Relaxed surfaces of GaSiO3 (P-31m)

Miller indices refer to the conventional cell with roughly a = 4.7 Å, c = 6.1 Å. A slab's termination, or an adsorbate's site, needn't be the most stable one. Unless it was free, the lattice is the bulk crystal's, which may come from another functional.

A (0001) slab (6 Ga, 18 O and 6 Si atoms), relaxed in r2SCAN:
30
Lattice="4.6557 0 0 -2.3279 4.032 0 0 0 29.7995" pbc="T T F"
Ga 0 0 6.959
O 2.952 0 7.846
O 0.852 1.475 7.846
O -1.476 2.557 7.846
Si 2.328 1.344 8.818
Si 0 2.688 8.818
O 1.701 0 9.793
O -0.85 1.473 9.793
O 1.478 2.559 9.793
Ga 0 0 10.663
Ga 0 0 13.053
O 2.957 0 13.927
O 0.849 1.471 13.927
O -1.479 2.561 13.927
Si 2.328 1.344 14.9
Si 0 2.688 14.9
O 1.698 0 15.873
O -0.849 1.471 15.873
O 1.479 2.561 15.873
Ga 0 0 16.746
Ga 0 0 19.136
O 2.955 0 20.006
O 0.85 1.473 20.006
O -1.478 2.559 20.006
Si 2.328 1.344 20.982
Si 0 2.688 20.982
O 1.703 0 21.953
O -0.852 1.475 21.953
O 1.476 2.557 21.953
Ga 0 0 22.84

A (10-12) slab (10 Ga, 30 O and 10 Si atoms), relaxed in r2SCAN:
50
Lattice="4.6557 0 0 0 10.101 0 0 0 25.5602" pbc="T T F"
O 4.068 9.263 6.608
O 0.485 6.535 7.078
Si 0.052 8.027 7.452
Ga 0.286 0.462 7.578
O 3.181 5.053 7.97
O 1.281 8.959 8.151
O 0.851 4.196 8.529
Si 4.582 5.731 8.544
O 3.825 7.539 8.758
Ga 0.016 2.585 8.877
Si 2.335 4.721 9.378
O 2.942 2.973 9.469
O 1.387 6.249 9.472
Ga 2.194 7.936 9.545
O 3.784 5.38 10.183
O 0.845 1.83 10.402
O 1.666 4.197 10.986
O 3.17 0.985 11.097
Si 2.324 2.569 11.085
Ga 2.325 9.391 11.391
Ga 4.651 4.801 11.754
Si 4.645 1.5 11.935
O 3.801 3.06 11.928
O 0.623 9.942 12.025
O 1.468 2.207 12.596
O 3.187 8.783 12.964
O 4.033 1.048 13.535
O 0.855 7.93 13.632
Si 0.011 9.49 13.625
Ga 0.005 6.189 13.806
Ga 2.331 1.599 14.169
Si 2.332 8.421 14.475
O 1.485 10.005 14.463
O 2.989 6.793 14.574
O 3.811 9.16 15.158
O 0.872 5.609 15.377
Ga 2.461 3.054 16.015
O 3.268 4.741 16.088
O 1.713 8.016 16.091
Si 2.321 6.269 16.182
Ga 4.64 8.405 16.684
O 0.831 3.451 16.802
Si 0.074 5.259 17.016
O 3.805 6.794 17.031
O 3.375 2.031 17.41
O 1.474 5.937 17.59
Ga 4.37 0.427 17.982
Si 4.604 2.963 18.108
O 4.171 4.455 18.482
O 0.588 1.727 18.952

A (3-1-23) slab (18 Ga, 54 O and 18 Si atoms), relaxed in r2SCAN:
90
Lattice="7.6602 0 0 -1.4148 12.2363 0 0 0 25.1215" pbc="T T F"
O -0.146 2.734 7.178
O 4.963 2.716 7.394
O 5.141 0.269 7.533
O 7.331 0.287 7.544
Si 6.279 1.728 7.63
Ga -0.113 11.632 7.76
O 6.295 10.237 8.003
Si 4.841 11.244 8.111
O 3.684 10.09 8.182
Ga 0.035 4.119 8.328
Ga 3.488 0.365 8.415
O 6.13 7.003 8.374
O 3.697 4.571 8.744
O 3.598 7.013 8.652
O 5.957 4.57 8.887
Si 4.911 5.998 8.877
Si 4.761 3.237 8.995
O 3.494 2.002 9.335
O 6.176 2.013 9.31
Ga 6.278 8.604 9.26
Ga 2.017 4.706 9.583
O 2.153 11.358 9.821
O 4.775 11.445 9.779
Si 3.439 10.108 9.892
O 2.268 8.808 10.013
O 4.605 8.838 10.22
Si 3.405 7.482 10.258
O 2.106 6.284 10.585
O 4.761 6.263 10.551
Ga 6.296 0.812 10.784
O 4.66 3.366 10.807
Ga 0.516 8.893 10.794
O 2.106 3.39 11.017
Si 3.389 2.178 11.128
O 2.244 0.817 11.241
O 4.541 0.872 11.438
O 3.291 10.539 11.635
Si 2.002 11.742 11.556
O 0.717 10.545 11.803
Ga 4.876 4.945 11.878
Ga 0.556 0.971 12.131
O 3.262 7.617 12.056
Si 2.004 6.429 12.349
O 0.71 7.641 12.264
O 0.85 5.094 12.473
O 3.152 5.111 12.649
Si 1.998 3.777 12.773
O 3.292 2.564 12.857
Ga 3.446 9.235 12.991
O 0.74 2.589 13.065
Ga 6.786 5.261 13.243
O 1.87 11.897 13.319
O -0.704 11.903 13.487
Si 0.586 10.699 13.566
O -0.539 9.334 13.683
O 1.758 9.389 13.881
Si 0.613 8.028 13.994
O 1.896 6.816 14.105
Ga 3.486 1.313 14.327
O -0.658 6.84 14.315
Ga 5.366 9.393 14.337
O 1.896 3.922 14.537
O 6.901 3.943 14.571
O 7.057 1.368 14.902
Si 0.597 2.724 14.864
O 1.734 1.397 15.108
Si 0.563 0.097 15.23
O 5.472 10.996 15.343
O 0.434 11.084 15.3
Ga 1.985 5.5 15.538
O 0.507 8.203 15.787
O 5.486 8.192 15.812
Ga 5.384 1.601 15.862
Si -0.759 6.968 16.126
Si 6.752 4.208 16.244
O 5.705 5.635 16.235
O 0.305 5.634 16.378
O 0.404 3.193 16.469
O 5.532 3.202 16.748
Ga 0.514 9.841 16.706
Ga 3.967 6.086 16.794
O 0.318 0.116 16.939
Si 5.406 11.197 17.011
O 3.953 12.205 17.119
Ga 2.7 10.81 17.362
Si 5.383 8.478 17.491
O -1.139 9.937 17.588
O 4.331 9.918 17.577
O 6.699 7.489 17.728
O 4.147 7.471 17.944

A (20-21) slab (12 Ga, 36 O and 12 Si atoms), relaxed in r2SCAN:
60
Lattice="4.6557 0 0 2.3279 12.8168 0 0 0 24.9988" pbc="T T F"
O 3.473 4.118 6.803
O 6.5 12.501 7.087
O 1.208 5.9 7.416
Ga 2.642 0.495 7.583
Si 4.665 4.851 7.605
Ga 2.526 2.904 7.928
O 5.625 10.269 7.925
Si 2.261 11.307 8.188
O 0.744 3.542 8.383
O 3.855 12.055 8.431
O 3.198 9.918 8.836
O 3.918 5.393 9.009
Ga 2.138 6.287 9.062
Si 4.696 10.697 9.264
O 6.133 11.835 9.619
O 3.207 3.091 9.739
Ga 2.328 8.584 9.907
Si 4.657 4.047 10.01
O 1.454 4.968 10.35
O 5.303 9.39 10.283
O 0.859 2.762 10.818
O 4.031 11.212 10.896
Si 2.326 3.651 11.216
Ga 2.372 12.031 11.273
O 3.794 4.594 11.413
O 3.173 8.901 11.645
Ga 4.658 1.47 11.941
Si 4.655 9.874 11.86
O 2.959 2.309 12.198
O 6.137 10.742 12.319
O 5.503 8.55 12.679
O 1.696 4.166 12.8
Ga 4.654 5.005 13.058
Si 2.329 9.418 13.139
O 3.81 10.39 13.354
O 0.861 1.881 13.586
Ga 4.612 7.261 13.726
Si 2.329 2.823 13.783
O 2.953 8.08 14.103
O 3.797 3.712 14.181
O 3.201 1.507 14.649
O 6.336 9.901 14.716
Si 4.654 2.427 14.989
Ga 4.655 10.707 15.092
O 1.449 3.384 15.26
O 5.506 7.457 15.38
Si 2.287 8.594 15.734
Ga 2.518 0.188 15.937
O 0.738 1.082 15.99
O 3.785 9.374 16.162
O 3.912 2.933 16.616
O 3.129 7.237 16.567
Si 4.723 7.985 16.811
Ga 2.13 3.571 17.071
O 6.014 9.023 17.074
Si 4.647 1.624 17.393
Ga 2.014 5.979 17.416
O 3.448 0.575 17.583
O 5.14 6.79 17.912
O 1.183 2.356 18.196

A (10-15) slab (18 Ga, 54 O and 18 Si atoms), relaxed in r2SCAN:
90
Lattice="4.6557 0 0 2.3279 21.0575 0 0 0 25.6291" pbc="T T F"
O 3.323 4.069 7.18
O 0.91 3.133 7.298
Ga 4.701 1.57 7.494
Ga 4.653 18.354 7.594
O 2.929 1.597 7.716
O 0.88 0.124 8.127
Si 4.575 4.487 8.209
Si 2.371 3.218 8.276
O 5.513 20.211 8.506
O 4.135 6.02 8.603
O 1.515 4.637 8.897
O 2.934 18.765 8.935
Si 2.339 0.5 9.1
O 5.502 17.322 9.336
O 3.827 3.474 9.389
O 1.648 2.115 9.545
O 3.19 16.294 9.534
Si 2.291 20.249 9.453
Ga 2.607 6.093 9.57
Ga 2.338 14.732 9.768
O 5.224 14.828 9.947
O 3.82 0.738 10.032
Ga 4.624 10.354 10.025
Si 2.291 17.766 10.164
O 3.224 13.324 10.396
O 3.776 20.742 10.373
Ga 4.712 2.285 10.619
Si 4.658 16.469 10.55
O 5.532 12.388 10.794
O 6.325 19.307 10.824
O 3.773 17.852 11.193
O 2.944 10.92 11.303
Si 4.68 13.743 11.346
O 6.144 16.772 11.469
Ga 4.615 19.52 11.63
O 5.5 9.504 11.733
Si 2.307 12.421 11.734
Ga 2.347 6.892 11.821
O 3.983 15.373 11.802
O 3.21 8.493 12.037
O 6.165 14.04 12.258
O 5.285 7.027 12.478
Si 2.3 9.922 12.581
O 3.793 12.971 12.643
Ga 2.339 15.65 12.741
Ga 4.644 2.959 12.888
O 3.191 5.638 12.987
Si 4.684 8.687 13.048
O 1.699 11.582 13.151
O 0.818 4.569 13.371
O 3.774 10.116 13.592
O 3 3.237 13.827
Ga 4.636 11.717 13.808
Si 4.676 6.188 13.895
O 1.484 9.105 13.896
Ga 4.697 20.147 13.999
O 0.84 1.838 14.16
Si 2.304 4.866 14.284
O 4.039 7.689 14.326
O 3.211 0.757 14.436
O 1.451 6.221 14.835
O 2.987 20.359 14.805
Ga 2.272 16.324 15.01
Si 2.325 2.14 15.079
O 3.759 5.285 15.234
O 5.536 18.924 15.256
Si 4.693 0.843 15.465
Ga 2.359 8.255 15.604
O 3.163 17.871 15.597
O 1.76 3.781 15.682
Ga 4.645 3.877 15.861
O 3.794 2.315 16.095
Ga 4.376 12.516 16.059
O 5.335 16.494 16.084
O 3.157 15.135 16.24
Si 2.365 19.418 16.176
O 1.482 1.287 16.293
Si 4.645 18.11 16.529
O 5.469 13.972 16.732
O 6.377 20.902 16.694
O 2.849 12.589 17.027
O 3.799 19.455 17.124
Si 2.409 14.122 17.42
Si 4.612 15.391 17.353
O 6.104 18.485 17.502
O 4.054 17.013 17.913
Ga 2.33 0.256 18.035
Ga 2.283 17.039 18.135
O 6.074 15.476 18.331
O 3.661 14.54 18.449

A (10-13) slab (12 Ga, 36 O and 12 Si atoms), relaxed in r2SCAN:
60
Lattice="4.6557 0 0 2.3279 13.5393 0 0 0 24.7364" pbc="T T F"
O 2.793 2.603 7.017
O 1.747 5.369 7.007
O 0.825 1.032 7.611
Si 2.355 3.996 7.646
Ga 4.627 11.923 7.844
O 3.157 0.068 8.012
Ga 2.651 6.443 8.182
Si 2.244 1.527 8.297
O 3.607 4.788 8.485
O 2.927 12.239 8.672
Si 4.643 0.397 8.915
O 1.48 3.338 8.868
O 3.688 1.889 9.329
O 5.492 10.884 9.292
Ga 4.496 3.519 9.685
O 1.425 0.91 9.845
Ga 2.374 8.229 9.84
O 3.178 9.895 9.772
Si 2.302 11.499 10.105
O 6.305 13.097 10.406
O 5.288 8.54 10.463
Si 4.649 10.263 10.695
O 3.786 11.76 11.052
O 3.183 7.248 11.249
Ga 4.629 13.536 11.236
O 6.127 10.773 11.503
Ga 4.623 4.574 11.786
O 5.5 6.307 11.81
Si 4.668 7.854 12.014
O 4.034 9.476 12.167
O 2.95 5.058 12.569
Si 2.315 6.68 12.722
O 1.484 8.227 12.926
Ga 2.361 9.96 12.951
O 0.856 3.761 13.234
Ga 2.354 0.998 13.501
O 3.8 7.287 13.487
O 3.197 2.775 13.685
Si 2.334 4.271 14.041
O 0.678 1.437 14.331
O 1.696 5.994 14.274
Si 4.681 3.035 14.631
O 3.231 0.085 14.891
Ga 4.609 6.305 14.896
O 3.806 4.639 14.964
Ga 2.488 11.015 15.051
O 1.491 3.65 15.444
O 3.296 12.646 15.407
Si 4.668 0.598 15.822
O 5.504 11.196 15.869
O 4.057 2.295 16.065
O 3.377 9.746 16.251
Si 4.739 13.007 16.439
Ga 4.332 8.091 16.555
O 1.499 0.927 16.724
Ga 2.357 2.611 16.893
Si 4.628 10.538 17.09
O 6.158 13.503 17.126
O 5.237 9.165 17.729
O 4.191 11.931 17.72

A (20-23) slab (16 Ga, 48 O and 16 Si atoms), relaxed in r2SCAN:
80
Lattice="4.6557 0 0 2.3279 17.1558 0 0 0 26.0932" pbc="T T F"
O 0.955 2.66 7.061
O 1.833 5.025 7.322
O 3.19 1.941 7.694
Si 2.248 3.462 7.762
Ga 2.336 0.254 8.067
Ga 4.955 5.502 8.129
O 3.837 4.01 8.325
Si 4.682 2.433 8.443
O 3.267 9.725 8.463
O 4.123 12.114 8.694
O 0.629 0.799 8.768
O 5.495 9.021 9.127
Si 4.553 10.56 9.147
O 1.465 3.284 9.283
Ga 4.641 7.391 9.567
Ga 2.62 12.603 9.558
O 6.143 11.11 9.687
O 5.495 16.891 9.775
Si 2.333 9.539 9.855
O 4.009 2.153 10.127
O 2.946 7.909 10.213
Si 4.642 0.526 10.376
O 3.17 16.11 10.56
O 3.767 10.409 10.665
Ga 2.359 2.743 10.859
Ga 2.337 14.49 11.032
O 1.466 1.095 11.19
O 5.477 6.901 11.254
Si 4.65 16.711 11.324
O 1.67 9.3 11.541
O 5.288 15.064 11.606
Si 2.304 7.68 11.849
O 3.796 0.333 11.923
O 3.151 6.128 12.066
Ga 4.671 9.91 12.252
Ga 2.322 4.461 12.516
O 3.782 8.277 12.639
O 3.199 14.033 12.684
Si 4.635 6.734 12.815
O 4.032 16.45 12.979
O 5.279 5.119 13.114
Si 4.676 14.835 13.278
O 1.457 7.536 13.41
O 5.529 13.292 13.454
Ga 2.334 17.107 13.577
Ga 4.64 11.659 13.842
O 6.161 15.441 14.027
O 3.187 4.08 14.17
Si 2.352 13.889 14.244
O 4.023 6.505 14.487
O 2.986 12.269 14.552
Si 4.661 4.858 14.77
O 3.835 14.668 14.84
O 0.862 3.318 14.903
Ga 2.318 7.079 15.061
Ga 4.625 1.67 15.234
O 5.545 11.16 15.428
O 1.486 5.458 15.533
Si 2.341 3.887 15.718
O 6.365 13.66 15.88
O 2.975 2.26 15.966
Si 2.322 12.03 16.238
O 3.816 4.678 16.318
O 3.169 10.459 16.407
Ga 2.036 8.966 16.535
Ga 4.67 14.178 16.527
O 0.862 1.129 16.811
Si 4.759 11.009 16.946
O 3.817 12.548 16.966
O 1.699 3.614 17.325
O 5.189 9.455 17.399
Si 2.302 1.98 17.65
O 6.044 11.844 17.63
O 3.147 0.403 17.769
Ga 4.648 4.159 18.027
Ga 4.357 16.067 17.964
Si 4.736 0.951 18.331
O 3.794 2.472 18.399
O 2.823 16.544 18.772
O 1.373 1.753 19.032

A (10-13) slab (12 Ga, 36 O and 12 Si atoms), relaxed in r2SCAN:
60
Lattice="4.6557 0 0 2.3279 13.5393 0 0 0 25.2264" pbc="T T F"
O 0.98 1.093 7.048
O 3.226 0.186 7.321
Ga 4.708 12.21 7.812
Si 2.238 1.657 7.994
O 2.929 12.268 7.975
O 1.807 3.247 8.118
Si 4.694 0.422 8.271
O 3.835 1.935 8.646
O 5.541 10.865 8.638
Ga 2.309 7.935 8.741
Ga 4.902 3.484 8.998
O 3.186 9.985 9.204
O 1.494 0.864 9.324
Si 2.342 11.424 9.524
O 6.292 13.088 9.679
O 5.263 8.636 9.935
Si 4.616 10.193 10.128
O 3.824 11.836 10.397
O 3.176 7.305 10.626
Ga 4.727 13.457 10.77
O 6.099 10.869 10.921
Ga 4.637 4.696 11.037
O 5.504 6.346 11.091
Si 4.631 7.877 11.355
O 4.002 9.556 11.666
O 2.945 5.018 11.751
Si 2.335 6.691 11.99
O 1.449 8.204 12.338
Ga 2.272 9.888 12.336
O 0.85 3.692 12.378
O 3.806 7.24 12.848
Ga 2.384 1.044 12.891
O 3.206 2.728 12.889
Si 2.32 4.241 13.236
O 1.71 5.914 13.476
O 0.654 1.376 13.56
Si 4.68 3.056 13.871
O 3.807 4.586 14.136
Ga 4.674 6.236 14.189
O 3.213 0.063 14.306
Ga 2.257 11.014 14.456
O 1.479 3.627 14.601
O 3.159 12.635 14.829
Si 4.695 0.739 15.099
O 4.048 2.296 15.291
O 5.348 11.383 15.547
Si 4.642 13.048 15.703
O 3.162 10.068 15.902
O 1.47 0.947 16.023
Ga 4.409 7.448 16.228
Ga 2.347 2.997 16.486
O 3.771 0.067 16.589
O 5.476 8.997 16.58
Si 4.618 10.51 16.956
O 2.849 7.685 17.108
Si 2.417 9.275 17.232
O 4.055 12.203 17.252
Ga 2.275 12.262 17.414
O 6.086 10.746 17.905
O 3.676 9.839 18.178
